Relaxed structures from a DFT study of an O vacancy in amorphous In-Ga-Zn oxide (In:Ga:Zn = 5:1:3)

They can include metastable forms and reference structures, such as a clean host or a free molecule. Learned potentials proposed many of the starting structures, and made any amorphous part.

A periodic cell (Ga8In40O95Zn24, charge +2), relaxed in HSE06:
167
Lattice="12.9703 0 0 0 12.9703 0 0 0 12.9703" pbc="T T T"
Ga 4.9 8.205 0.035
O 11.706 9.628 0.046
In 3.734 4.977 0.116
O 7.655 1.076 0.28
O 3.456 2.821 0.341
O 10.897 3.453 0.257
O 3.821 9.663 0.29
O 12.71 12.23 0.488
O 5.12 12.491 0.577
Zn 0.902 0.704 0.84
In 6.247 2.818 0.778
In 9.237 2.271 0.889
O 1.037 7.825 0.93
O 9.187 11.337 0.945
O 5.696 4.852 0.996
O 9.715 8.069 1.234
In 7.3 12.239 1.243
O 0.819 2.602 1.472
In 7.274 6.148 1.574
O 5.731 7.71 1.631
In 11.039 12.238 1.637
O 12.327 5.701 1.723
Zn 12.205 3.717 1.784
In 12.778 9.407 1.812
O 9.28 5.475 1.871
O 10.418 1.119 2.075
Zn 3.051 9.46 2.104
O 2.491 0.477 2.239
O 3.118 5.02 2.199
O 7.859 3.052 2.337
In 9.191 9.745 2.328
O 1.443 10.473 2.328
O 5.114 1.939 2.402
In 2.855 2.752 2.359
In 4.424 12.668 2.475
In 1.277 6.391 2.556
In 10.618 6.889 2.8
O 7.246 10.489 2.757
O 11.103 10.556 2.889
O 7.68 0.186 3.131
O 2.915 7.668 3.086
Zn 5.782 9.219 3.12
In 4.676 6.155 3.189
O 4.292 10.607 3.232
O 12.408 7.938 3.315
O 11.231 3.419 3.525
In 1.376 12.122 3.473
O 12.457 12.881 3.545
In 9.198 4.223 3.589
O 6.771 5.804 3.586
Zn 11.283 1.52 3.813
In 6.791 1.942 3.793
O 9.154 8.269 3.776
O 0.947 4.908 4.016
O 5.185 12.929 4.37
O 2.76 2.7 4.473
O 5.235 7.935 4.519
O 10.3 5.768 4.623
In 7.662 11.793 4.625
Zn 12.112 4.777 4.665
O 8.353 3.022 4.995
In 11.511 11.674 5.016
Ga 2.299 4.391 5.131
O 3.781 5.522 5.099
Zn 6.893 7.016 5.148
Ga 12.697 8.503 5.073
O 0.195 10.291 5.062
In 3.137 7.833 5.168
O 2.513 12.434 5.202
In 4.469 11.175 5.344
In 3.898 1.29 5.397
Ga 9.44 8.972 5.417
O 9.547 10.853 5.397
O 10.797 0.747 5.566
O 5.761 2.358 5.599
O 1.076 7.407 5.577
O 6.435 10.6 5.757
O 11.064 8.304 6.025
O 3.102 9.785 6.094
Zn 7.049 3.847 6.238
O 8.016 0.102 6.332
Zn 9.333 1.911 6.331
O 8.005 8.209 6.344
O 12.239 5.282 6.552
O 6.559 5.653 6.637
In 1.495 11.159 6.592
In 10.518 6.402 6.807
O 1.834 4.389 6.933
O 12.631 12.016 6.949
O 4.597 0.098 6.987
O 3.264 7.153 7.188
Ga 7.024 9.588 7.223
Zn 11.8 0.938 7.317
In 6.468 1.108 7.268
In 4.549 5.577 7.253
Zn 9.188 11.93 7.363
In 1.173 6.418 7.492
O 7.82 2.636 7.59
O 10.629 2.71 7.761
In 12.469 3.718 7.92
O 4.607 3.654 8.027
O 9.242 5.383 8.018
O 0.389 1.89 8.071
In 3.33 9.044 8.121
O 5.478 9.462 8.131
O 8.494 10.323 8.129
O 1.16 8.463 8.22
O 2.694 11.31 8.372
Zn 2.684 3.439 8.482
O 10.546 12.709 8.486
In 7.372 6.118 8.592
Zn 12.144 11.513 8.739
O 11.013 7.518 8.852
In 3.954 0.044 8.955
In 9.062 3.372 9.118
O 12.844 5.401 9.109
O 5.351 6.664 9.064
O 5.891 1.008 9.312
In 9.635 9.037 9.306
O 2.911 1.758 9.511
O 2.565 5.253 9.462
O 7.851 7.888 9.529
O 7.224 4.326 9.796
In 12.885 8.434 9.818
Zn 5.541 8.58 9.841
O 11.519 10.017 9.78
In 5.417 3.124 9.863
Zn 11.038 5.947 9.936
In 0.839 1.3 10.105
O 0.533 12.12 10.112
Ga 10.31 0.446 10.195
O 8.79 1.464 10.239
O 3.53 9.09 10.169
Zn 4.035 6.149 10.373
In 2.343 10.854 10.437
O 11.761 1.409 10.637
O 10.246 4.354 10.618
Ga 1.131 5.198 10.613
O 0.517 3.395 10.863
O 3.95 12.141 10.955
O 0.669 6.996 11.109
In 7.131 0.685 11.179
O 4.896 4.613 11.276
Zn 11.59 3.12 11.406
O 0.964 9.694 11.366
O 10.388 12.059 11.409
Zn 7.702 8.01 11.49
O 9.295 9.154 11.458
Zn 6.807 4.895 11.68
O 6.024 8.951 11.732
In 12.313 11.178 11.678
O 5.573 1.98 11.761
O 7.079 11.683 11.884
O 11.004 6.651 12.013
Zn 8.908 11.012 11.954
O 1.775 1.04 12.075
O 3.746 6.98 12.237
Zn 2.062 8.197 12.188
Zn 5.167 10.916 12.173
In 3.827 0.932 12.284
O 1.653 5.057 12.505
O 7.839 6.385 12.475
Zn 1.482 3.08 12.605
In 9.64 5.108 12.647
Ga 10.505 8.336 12.595
O 8.044 3.669 12.652
Zn 12.936 6.4 12.919

A periodic cell (Ga8In40O95Zn24, charge +2), relaxed in r2SCAN:
167
Lattice="12.9703 0 0 0 12.9703 0 0 0 12.9703" pbc="T T T"
Ga 4.876 8.385 0.112
O 11.659 9.709 0.117
O 7.729 0.982 0.235
O 10.854 3.481 0.174
In 3.686 5.085 0.175
O 3.406 2.914 0.32
O 3.544 9.599 0.42
O 12.863 12.1 0.526
O 5.514 12.093 0.701
In 6.218 2.906 0.807
Zn 0.79 0.728 0.894
In 9.243 2.252 0.876
O 0.882 7.772 0.915
O 9.045 11.142 0.886
In 10.924 12.063 1.202
O 5.577 4.989 1.276
O 9.638 8.059 1.338
In 7.427 12.293 1.505
O 0.752 2.58 1.583
In 7.283 6.328 1.61
O 5.818 7.885 1.644
O 12.29 5.64 1.7
Zn 12.098 3.68 1.756
O 9.234 5.464 1.839
O 10.483 0.94 1.859
In 12.758 9.416 1.897
O 2.53 0.44 2.119
O 2.957 4.968 2.228
O 5.098 1.917 2.329
O 7.794 2.938 2.308
Zn 3.071 9.402 2.304
In 2.907 2.675 2.38
In 4.442 12.562 2.371
In 9.203 9.692 2.505
O 1.452 10.396 2.47
In 1.16 6.322 2.646
In 10.638 6.783 2.837
O 11.1 10.624 2.836
O 7.34 10.494 2.955
O 2.881 7.57 3.075
In 4.695 5.988 3.203
Zn 5.86 9.223 3.226
O 7.903 0.219 3.336
O 10.963 3.243 3.316
O 4.358 10.555 3.29
O 12.417 7.864 3.356
In 1.451 12.155 3.456
Zn 11.233 1.364 3.631
In 8.946 4.275 3.578
O 6.987 5.72 3.639
O 12.562 12.904 3.695
In 6.665 1.835 3.854
O 9.198 8.142 3.913
O 0.75 4.814 4.147
O 5.172 0.05 4.28
O 2.805 2.689 4.46
O 5.295 7.766 4.458
O 10.363 5.603 4.614
Zn 11.948 4.252 4.675
In 7.847 11.698 4.745
In 11.552 11.529 4.915
O 8.225 2.98 4.975
Ga 2.232 4.336 5.123
O 3.733 5.471 5.115
In 3.193 7.826 5.126
O 0.164 10.11 5.125
Zn 6.993 6.974 5.165
Ga 12.701 8.331 5.16
O 2.575 12.3 5.188
In 4.587 11.217 5.394
O 10.789 0.748 5.528
O 9.675 10.662 5.456
In 3.843 1.204 5.558
O 1.14 7.279 5.6
Ga 9.538 8.762 5.593
O 6.528 10.414 5.653
O 5.771 2.29 5.774
O 3.199 9.755 6.049
Zn 9.313 1.825 6.105
O 11.13 7.976 6.14
Zn 7.06 3.781 6.341
O 8.166 0.037 6.393
O 11.361 3.811 6.489
O 8.022 8.108 6.503
O 6.6 5.61 6.648
In 1.512 11.021 6.581
In 10.734 5.923 6.791
O 12.637 11.952 6.905
Zn 11.977 0.86 7.028
O 1.781 4.364 6.969
O 5.041 12.626 7.008
O 3.405 7.279 7.158
Ga 7.102 9.623 7.228
In 6.603 1.035 7.34
O 2.842 1.266 7.322
In 4.594 5.645 7.278
Zn 9.345 12.002 7.527
O 8.146 2.56 7.579
In 1.403 6.653 7.617
In 12.859 3.789 7.93
Zn 2.799 2.998 8.015
O 0.176 1.787 8.139
O 4.554 3.781 8.066
O 9.227 5.363 8.083
O 12.481 5.832 8.095
In 3.503 9.172 8.106
O 8.57 10.383 8.117
O 1.232 8.763 8.19
O 5.589 9.579 8.176
O 2.739 11.284 8.371
In 7.413 6.293 8.543
O 10.651 12.894 8.601
In 3.911 0.125 8.739
Zn 12.248 11.65 8.748
O 5.382 6.761 9.072
O 10.973 7.713 9.115
O 5.864 1.223 9.294
In 8.903 3.531 9.266
O 2.44 5.866 9.407
In 9.605 9.166 9.42
O 7.776 8.023 9.634
In 12.863 8.538 9.741
O 7.083 4.433 9.764
O 11.546 10.229 9.845
O 3.07 1.915 9.906
In 5.217 3.234 9.925
Zn 5.692 8.688 9.872
In 0.829 1.365 10.093
Zn 11.155 6.115 10.084
O 0.304 3.734 10.163
O 3.662 9.087 10.182
O 0.657 12.167 10.154
O 8.915 1.647 10.342
Ga 10.391 0.539 10.354
Zn 4.01 6.496 10.417
In 2.444 10.831 10.443
O 10.255 4.496 10.594
Ga 1.212 5.29 10.6
O 11.844 1.49 10.843
O 0.058 6.712 10.858
O 3.946 12.257 10.98
In 7.139 0.861 11.129
O 7.163 11.784 11.163
Zn 11.606 3.28 11.318
O 4.785 4.799 11.307
O 1.008 9.601 11.336
O 9.244 9.28 11.541
Zn 6.719 5.021 11.621
Zn 7.662 8.141 11.61
In 12.41 11.157 11.656
O 10.45 12.198 11.674
O 5.559 2.089 11.828
O 6.006 9.167 11.831
In 3.615 1.244 11.901
Zn 5.459 11.166 11.917
Zn 8.807 11.17 11.874
O 1.519 1.326 12.108
O 10.828 6.734 12.181
O 3.713 7.087 12.343
O 1.57 5.019 12.407
O 7.725 6.456 12.48
O 7.914 3.722 12.612
Zn 2.124 8.484 12.553
In 9.541 5.138 12.662
Ga 10.403 8.441 12.705
Zn 1.418 3.169 12.797
Zn 12.757 6.468 12.882

A periodic cell (Ga8In40O95Zn24, charge +2), relaxed in HSE06:
167
Lattice="12.9703 0 0 0 12.9703 0 0 0 12.9703" pbc="T T T"
In 3.735 5.047 0.121
Ga 4.853 8.339 0.114
O 11.688 9.715 0.112
O 7.715 0.958 0.218
O 10.901 3.493 0.178
O 3.42 2.89 0.304
O 3.538 9.558 0.441
O 12.842 12.145 0.515
In 6.308 2.778 0.748
O 5.553 12.041 0.75
In 9.285 2.216 0.779
O 5.753 4.833 0.837
Zn 0.852 0.731 0.871
O 0.885 7.776 0.93
O 9.061 11.139 0.911
In 10.938 12.05 1.233
O 9.764 8.078 1.37
In 7.452 12.281 1.525
O 0.82 2.587 1.588
In 7.202 6.196 1.613
Zn 12.167 3.68 1.734
O 12.308 5.643 1.72
O 5.707 7.772 1.679
O 10.441 0.917 1.863
O 9.196 5.46 1.89
In 12.735 9.395 1.914
O 2.552 0.437 2.13
O 3.108 5.035 2.191
O 5.147 1.909 2.301
O 7.873 2.894 2.281
Zn 3.039 9.432 2.312
In 2.973 2.692 2.357
In 4.453 12.563 2.367
In 9.214 9.67 2.521
O 1.406 10.405 2.483
In 1.16 6.353 2.64
O 11.099 10.612 2.841
In 10.627 6.776 2.857
O 7.36 10.464 2.97
O 2.813 7.617 3.156
Zn 5.838 9.242 3.23
O 11.096 3.201 3.323
In 4.595 6.172 3.272
O 4.338 10.577 3.294
O 7.859 0.194 3.361
O 12.408 7.859 3.379
In 1.453 12.167 3.445
In 9.151 4.114 3.515
Zn 11.243 1.313 3.63
O 6.678 5.759 3.588
O 12.559 12.86 3.722
In 6.686 1.859 3.828
O 9.174 8.106 3.909
O 0.818 4.844 4.114
O 5.131 0.069 4.27
O 2.862 2.747 4.421
O 5.218 7.896 4.547
O 10.399 5.554 4.589
Zn 12.036 4.269 4.678
In 7.859 11.684 4.761
O 8.252 3.004 4.949
In 11.548 11.5 4.936
Ga 2.26 4.364 5.137
O 3.702 5.546 5.172
Zn 6.89 6.984 5.165
In 3.119 7.89 5.204
Ga 12.662 8.317 5.187
O 0.133 10.089 5.179
O 2.549 12.315 5.178
O 9.667 10.63 5.414
In 4.57 11.243 5.389
O 10.773 0.746 5.53
In 3.848 1.236 5.514
Ga 9.498 8.736 5.585
O 5.799 2.297 5.734
O 1.1 7.29 5.667
O 6.508 10.473 5.681
Zn 9.28 1.805 6.11
O 11.079 7.931 6.134
O 3.176 9.809 6.093
Zn 7.074 3.807 6.309
O 8.155 0.032 6.415
O 11.418 3.83 6.474
O 7.969 8.128 6.475
In 1.501 11.068 6.577
O 6.586 5.627 6.656
In 10.725 5.88 6.782
O 12.625 11.952 6.917
Zn 11.972 0.857 7.024
O 1.769 4.36 6.964
O 5.024 12.651 6.992
O 3.378 7.321 7.212
Ga 7.079 9.632 7.228
In 6.583 1.052 7.306
O 2.852 1.317 7.256
In 4.583 5.694 7.276
O 8.125 2.582 7.579
Zn 9.296 12.012 7.593
In 1.376 6.685 7.67
In 12.88 3.798 7.935
Zn 2.819 3.024 8.015
O 0.154 1.798 8.147
O 4.564 3.825 8.051
O 9.205 5.357 8.063
O 12.46 5.826 8.114
In 3.49 9.217 8.141
O 8.574 10.354 8.116
O 5.58 9.591 8.19
O 1.226 8.769 8.253
O 2.705 11.333 8.381
In 7.403 6.281 8.568
O 10.639 12.893 8.611
In 3.872 0.157 8.683
Zn 12.23 11.648 8.763
O 5.385 6.781 9.062
O 10.986 7.74 9.162
O 5.85 1.235 9.254
In 8.885 3.538 9.284
O 2.41 5.86 9.399
In 9.593 9.153 9.441
O 7.782 8.005 9.648
O 3.019 1.862 9.85
O 7.104 4.461 9.828
In 12.856 8.566 9.787
In 5.294 3.251 9.868
Zn 5.686 8.7 9.886
O 11.532 10.24 9.873
In 0.801 1.361 10.087
Zn 11.186 6.109 10.066
O 0.31 3.744 10.164
O 3.672 9.176 10.199
O 0.634 12.179 10.168
O 8.888 1.62 10.306
Ga 10.383 0.541 10.356
Zn 4.01 6.441 10.382
In 2.435 10.881 10.456
O 10.261 4.499 10.57
Ga 1.21 5.295 10.617
O 11.824 1.503 10.839
O 0.076 6.729 10.877
O 3.941 12.27 11.018
In 7.127 0.819 11.086
O 4.722 4.749 11.207
O 7.162 11.76 11.172
Zn 11.608 3.298 11.299
O 1.015 9.639 11.345
Zn 7.668 8.101 11.625
O 9.246 9.261 11.562
In 12.401 11.177 11.668
O 10.435 12.209 11.675
In 3.616 1.272 11.831
O 5.576 2.063 11.774
Zn 6.664 4.963 11.761
O 6.008 9.126 11.865
Zn 5.452 11.152 11.942
Zn 8.813 11.154 11.897
O 1.53 1.339 12.08
O 10.841 6.721 12.197
O 3.716 7.057 12.307
O 1.588 5.014 12.411
O 7.763 6.434 12.522
Zn 2.119 8.486 12.541
O 8.053 3.641 12.562
In 9.556 5.139 12.676
Ga 10.436 8.44 12.703
Zn 1.447 3.166 12.79
Zn 12.761 6.465 12.897

A periodic cell (Ga8In40O95Zn24, charge +2), relaxed in r2SCAN:
167
Lattice="12.9703 0 0 0 12.9703 0 0 0 12.9703" pbc="T T T"
Ga 4.876 8.419 0.093
O 11.676 9.728 0.089
O 7.731 1.013 0.229
O 10.845 3.513 0.175
In 3.674 5.117 0.164
O 3.411 2.943 0.315
O 3.542 9.63 0.402
O 12.871 12.122 0.516
O 5.506 12.132 0.683
In 6.21 2.934 0.807
Zn 0.79 0.754 0.884
In 9.243 2.275 0.885
O 0.878 7.791 0.898
O 9.043 11.163 0.868
In 10.921 12.092 1.167
O 5.562 5.029 1.279
O 9.651 8.102 1.329
In 7.424 12.312 1.488
O 0.749 2.605 1.573
In 7.272 6.378 1.599
O 5.819 7.933 1.626
O 12.287 5.661 1.695
O 10.5 0.967 1.848
Zn 12.091 3.696 1.761
O 9.23 5.515 1.831
In 12.764 9.448 1.878
O 2.533 0.467 2.109
O 2.934 4.991 2.218
O 5.108 1.946 2.335
O 7.792 2.974 2.306
Zn 3.079 9.436 2.29
In 2.912 2.695 2.374
In 4.45 12.599 2.368
In 9.211 9.729 2.508
O 1.458 10.424 2.46
In 1.149 6.346 2.65
In 10.644 6.818 2.825
O 11.117 10.654 2.801
O 7.342 10.527 2.939
O 2.878 7.595 3.055
In 4.679 6.008 3.192
Zn 5.866 9.259 3.223
O 7.915 0.245 3.307
O 10.941 3.271 3.312
O 12.42 7.895 3.341
O 4.361 10.587 3.279
In 1.45 12.185 3.447
Zn 11.199 1.379 3.64
In 8.918 4.34 3.561
O 6.998 5.752 3.627
O 12.566 12.941 3.713
In 6.707 1.86 3.863
O 9.186 8.146 3.89
O 0.721 4.824 4.158
O 5.191 0.079 4.274
O 5.29 7.782 4.434
O 2.809 2.706 4.453
O 10.379 5.637 4.627
Zn 11.918 4.269 4.68
In 7.847 11.741 4.739
In 11.55 11.551 4.898
O 8.27 3.046 4.983
Ga 2.219 4.346 5.113
O 3.719 5.485 5.101
In 3.191 7.862 5.104
Ga 12.704 8.369 5.144
O 0.177 10.145 5.103
Zn 6.992 7.009 5.15
O 2.586 12.332 5.174
O 9.674 10.674 5.36
In 4.599 11.25 5.389
O 10.775 0.811 5.544
In 3.869 1.236 5.557
O 1.141 7.306 5.567
Ga 9.529 8.797 5.56
O 6.528 10.415 5.615
O 5.8 2.334 5.763
O 3.206 9.785 6.033
O 11.126 8.031 6.119
Zn 9.618 2.256 6.173
Zn 7.08 3.818 6.334
O 8.144 0.014 6.395
O 11.219 3.713 6.484
O 8.028 8.135 6.486
O 6.6 5.643 6.635
In 1.523 11.057 6.563
In 10.69 5.996 6.784
O 12.633 11.951 6.901
Zn 11.995 0.851 7.011
O 1.741 4.363 6.951
O 5.06 12.678 6.988
O 3.4 7.3 7.132
Ga 7.117 9.666 7.206
In 6.663 1.079 7.316
O 2.846 1.292 7.312
In 4.594 5.671 7.253
O 8.207 2.616 7.575
In 1.395 6.66 7.58
Zn 9.326 12.1 7.559
In 12.804 3.784 7.897
Zn 2.78 3.024 8.003
O 12.458 5.821 7.976
O 0.176 1.799 8.128
O 4.532 3.817 8.056
O 9.217 5.4 8.085
In 3.511 9.19 8.084
O 8.612 10.409 8.069
O 1.232 8.765 8.166
O 5.601 9.618 8.157
O 2.752 11.309 8.351
In 7.399 6.326 8.534
O 10.669 12.917 8.629
In 3.935 0.158 8.72
Zn 12.248 11.66 8.746
O 5.371 6.797 9.055
O 10.98 7.72 9.072
O 5.892 1.272 9.269
In 8.891 3.566 9.291
O 2.423 5.895 9.383
In 9.617 9.187 9.389
O 7.781 8.055 9.616
In 12.874 8.553 9.722
O 7.069 4.471 9.761
O 11.555 10.235 9.84
O 3.079 1.944 9.897
In 5.204 3.263 9.911
Zn 5.697 8.724 9.852
In 0.833 1.389 10.085
O 0.279 3.763 10.124
Zn 11.114 6.164 10.11
O 0.664 12.19 10.142
O 3.669 9.107 10.158
Ga 10.406 0.572 10.372
O 8.928 1.677 10.356
Zn 3.995 6.53 10.397
In 2.458 10.856 10.422
O 10.247 4.527 10.601
Ga 1.199 5.305 10.573
O 0.037 6.723 10.828
O 11.859 1.52 10.867
O 3.958 12.286 10.956
In 7.142 0.895 11.122
O 7.172 11.817 11.149
Zn 11.605 3.313 11.32
O 4.771 4.83 11.294
O 1.024 9.621 11.312
O 9.252 9.304 11.514
Zn 6.702 5.053 11.62
Zn 7.665 8.173 11.592
In 12.429 11.175 11.645
O 10.463 12.218 11.68
O 5.559 2.118 11.818
O 6.008 9.2 11.813
In 3.621 1.268 11.893
Zn 5.467 11.199 11.903
Zn 8.812 11.192 11.857
O 1.528 1.353 12.099
O 10.821 6.761 12.175
O 3.71 7.117 12.33
O 1.557 5.04 12.381
O 7.717 6.491 12.469
Zn 2.123 8.509 12.546
O 7.898 3.758 12.612
In 9.529 5.166 12.665
Ga 10.405 8.477 12.692
Zn 1.421 3.193 12.795
Zn 12.757 6.485 12.871

A periodic cell (Ga8In40O95Zn24, charge +2), relaxed in HSE06:
167
Lattice="12.9703 0 0 0 12.9703 0 0 0 12.9703" pbc="T T T"
In 3.737 5.077 0.11
Ga 4.855 8.369 0.103
O 11.688 9.747 0.1
O 7.716 0.988 0.206
O 10.903 3.523 0.166
O 3.421 2.92 0.292
O 3.539 9.588 0.429
O 12.844 12.175 0.504
In 6.31 2.808 0.736
O 5.554 12.07 0.738
In 9.287 2.246 0.766
O 5.754 4.863 0.827
Zn 0.855 0.761 0.859
O 0.886 7.806 0.917
O 9.061 11.169 0.899
In 10.938 12.08 1.22
O 9.766 8.108 1.358
In 7.454 12.312 1.513
O 0.822 2.618 1.576
In 7.204 6.226 1.601
Zn 12.169 3.709 1.722
O 12.309 5.673 1.708
O 5.708 7.802 1.668
O 10.44 0.947 1.852
O 9.198 5.49 1.879
In 12.736 9.425 1.902
O 2.553 0.467 2.119
O 3.109 5.065 2.179
O 5.148 1.939 2.289
In 2.975 2.722 2.345
O 7.875 2.924 2.269
Zn 3.04 9.462 2.3
In 4.455 12.593 2.355
In 9.216 9.7 2.508
O 1.408 10.435 2.471
In 1.162 6.383 2.627
In 10.629 6.806 2.844
O 11.099 10.643 2.83
O 7.361 10.493 2.959
O 2.815 7.647 3.144
Zn 5.839 9.272 3.217
O 7.86 0.224 3.35
O 11.099 3.231 3.312
In 4.598 6.202 3.259
O 4.339 10.607 3.282
O 12.41 7.889 3.367
In 1.455 12.197 3.433
In 9.153 4.144 3.503
Zn 11.244 1.343 3.617
O 6.681 5.79 3.576
O 12.561 12.891 3.709
In 6.688 1.889 3.816
O 9.178 8.137 3.897
O 0.82 4.875 4.102
O 5.132 0.099 4.258
O 2.865 2.778 4.409
O 5.219 7.927 4.535
O 10.4 5.584 4.577
Zn 12.039 4.3 4.666
In 7.86 11.714 4.749
O 8.254 3.034 4.938
In 11.549 11.531 4.924
Ga 2.262 4.395 5.125
O 3.704 5.577 5.16
Zn 6.891 7.014 5.154
In 3.121 7.92 5.192
Ga 12.663 8.348 5.175
O 0.135 10.119 5.167
O 2.55 12.345 5.166
O 9.668 10.661 5.405
In 4.571 11.273 5.377
O 10.774 0.773 5.517
In 3.85 1.266 5.503
Ga 9.5 8.767 5.573
O 5.801 2.327 5.722
O 1.101 7.32 5.656
O 6.51 10.504 5.67
Zn 9.28 1.833 6.098
O 11.08 7.961 6.122
O 3.177 9.84 6.082
Zn 7.075 3.837 6.297
O 8.157 0.061 6.403
O 11.42 3.861 6.462
O 7.971 8.159 6.463
O 6.588 5.657 6.645
In 1.502 11.098 6.565
In 10.726 5.911 6.769
O 12.625 11.98 6.906
Zn 11.97 0.885 7.014
O 1.77 4.389 6.952
O 5.025 12.682 6.98
O 2.854 1.348 7.244
O 3.379 7.351 7.2
Ga 7.081 9.662 7.217
In 6.585 1.082 7.295
In 4.585 5.725 7.266
O 8.127 2.612 7.567
Zn 9.298 12.04 7.58
In 1.377 6.715 7.659
In 12.882 3.826 7.923
Zn 2.823 3.055 8.003
O 4.567 3.855 8.039
O 0.152 1.826 8.136
O 9.207 5.387 8.051
O 12.46 5.856 8.103
In 3.49 9.247 8.13
O 8.574 10.384 8.106
O 1.227 8.798 8.242
O 5.581 9.621 8.179
O 2.706 11.363 8.369
In 7.405 6.311 8.557
O 10.64 12.922 8.6
In 3.874 0.187 8.672
Zn 12.231 11.678 8.751
O 5.386 6.811 9.05
O 5.851 1.265 9.242
O 10.988 7.771 9.15
In 8.887 3.567 9.272
O 2.412 5.889 9.386
In 9.594 9.183 9.43
O 7.783 8.035 9.636
O 3.02 1.892 9.838
O 7.107 4.491 9.816
In 12.857 8.597 9.776
In 5.296 3.282 9.856
Zn 5.688 8.731 9.875
O 11.533 10.271 9.862
In 0.801 1.391 10.076
Zn 11.189 6.138 10.051
O 0.311 3.774 10.151
O 3.674 9.206 10.188
O 0.635 12.209 10.156
Ga 10.384 0.571 10.345
O 8.889 1.651 10.295
Zn 4.011 6.471 10.37
In 2.436 10.911 10.444
O 10.264 4.529 10.558
Ga 1.212 5.325 10.605
O 11.825 1.533 10.827
O 0.078 6.759 10.865
O 3.942 12.301 11.005
In 7.128 0.848 11.074
O 4.725 4.779 11.196
O 7.163 11.79 11.16
Zn 11.61 3.328 11.287
O 1.017 9.669 11.334
Zn 7.669 8.132 11.614
O 9.247 9.291 11.55
Zn 6.666 4.994 11.75
In 12.402 11.208 11.657
O 10.437 12.24 11.665
In 3.618 1.302 11.819
O 5.577 2.093 11.762
O 6.01 9.156 11.854
Zn 5.454 11.182 11.93
Zn 8.815 11.184 11.885
O 1.532 1.369 12.069
O 10.844 6.752 12.185
O 3.718 7.087 12.296
O 1.59 5.044 12.399
O 7.765 6.465 12.51
Zn 2.12 8.515 12.529
O 8.055 3.671 12.55
In 9.558 5.169 12.663
Ga 10.438 8.47 12.69
Zn 1.449 3.197 12.778
Zn 12.762 6.495 12.884
